Relaxed crystal structures

SrBeSi2N4 (R3), relaxed in r2SCAN:
{"group": "R3", "cell": {"a": 4.856, "c": 14.069}, "sites": [["Sr", "3a", 0, 0, 0.8267], ["Be", "3a", 0, 0, 0.015], ["Si", "3a", 0, 0, 0.3724], ["Si", "3a", 0, 0, 0.6158], ["N", "3a", 0, 0, 0.4953], ["N", "9b", 0.3346, 0.0067, -0.0006]]}

SrCaSi2N4 (P21), relaxed in r2SCAN:
{"group": "P2_1", "cell": {"a": 5.29, "b": 7.174, "c": 5.293, "beta": 89.58}, "sites": [["Ca", "2a", 0.7654, 0, 0.7173], ["Sr", "2a", 0.269, 0.2535, 0.7813], ["Si", "2a", 0.2319, -0.0027, 0.2388], ["Si", "2a", 0.7328, 0.2491, 0.2586], ["N", "2a", 0.9614, 0.1069, 0.1168], ["N", "2a", 0.4684, 0.1315, 0.378], ["N", "2a", 0.3778, 0.9071, 0.964], ["N", "2a", 0.1222, 0.8431, 0.4718]]}

SrCaSi2N4 (Pc), relaxed in r2SCAN:
{"group": "Pc", "cell": {"a": 5.295, "b": 7.312, "c": 5.386, "beta": 90.24}, "sites": [["Sr", "2a", 0.99, 0.3591, 0.05], ["Ca", "2a", 0.4945, 0.1245, 0.8931], ["Si", "2a", 0.0098, 0.8747, 0.0317], ["Si", "2a", 0.515, 0.6228, 0.9272], ["N", "2a", 0.3292, 0.8154, -0.0039], ["N", "2a", 0.8271, 0.6816, 0.9873], ["N", "2a", 0.4641, 0.424, 0.1075], ["N", "2a", 0.9454, 0.0533, 0.8313]]}

SrCaSi2N4 (P21), relaxed in r2SCAN:
{"group": "P2_1", "cell": {"a": 5.77, "b": 7.494, "c": 5.364, "beta": 113.16}, "sites": [["Sr", "2a", 0.3473, 0.571, 0.9163], ["Ca", "2a", 0.6807, 0.396, 0.5751], ["Si", "2a", 0.0851, 0.1156, 0.8384], ["Si", "2a", 0.8994, 0.8346, 0.6554], ["N", "2a", 0.2352, 0.5478, 0.3373], ["N", "2a", 0.7819, 0.4052, 0.1755], ["N", "2a", 0.1738, 0.1634, 0.1776], ["N", "2a", 0.8317, 0.7833, 0.3234]]}

SrCaSi2N4 (Pc), relaxed in r2SCAN:
{"group": "Pc", "cell": {"a": 5.811, "b": 7.225, "c": 5.425, "beta": 112.14}, "sites": [["Sr", "2a", 0.345, 0.3218, 0.176], ["Ca", "2a", 0.6582, 0.1572, 0.817], ["Si", "2a", 0.1192, 0.8907, 0.0822], ["Si", "2a", 0.9073, 0.6069, 0.9198], ["N", "2a", 0.2251, 0.3375, 0.5888], ["N", "2a", 0.7986, 0.1634, 0.4444], ["N", "2a", 0.2357, 0.9755, 0.3974], ["N", "2a", 0.8128, 0.5653, 0.5799]]}

SrCaSi2N4 (P-1), relaxed in r2SCAN:
{"group": "P-1", "cell": {"a": 5.811, "b": 7.55, "c": 5.333, "alpha": 90.71, "beta": 114.03, "gamma": 93.66}, "sites": [["Sr", "2i", 0.3458, 0.6063, 0.174], ["Ca", "2i", 0.3171, 0.9274, 0.6665], ["Si", "2i", 0.0953, 0.1453, 0.0967], ["Si", "2i", 0.0863, 0.3651, 0.593], ["N", "2i", 0.2281, 0.5824, 0.598], ["N", "2i", 0.2305, 0.9451, 0.0771], ["N", "2i", 0.1736, 0.1956, 0.4394], ["N", "2i", 0.1512, 0.3173, 0.9251]]}
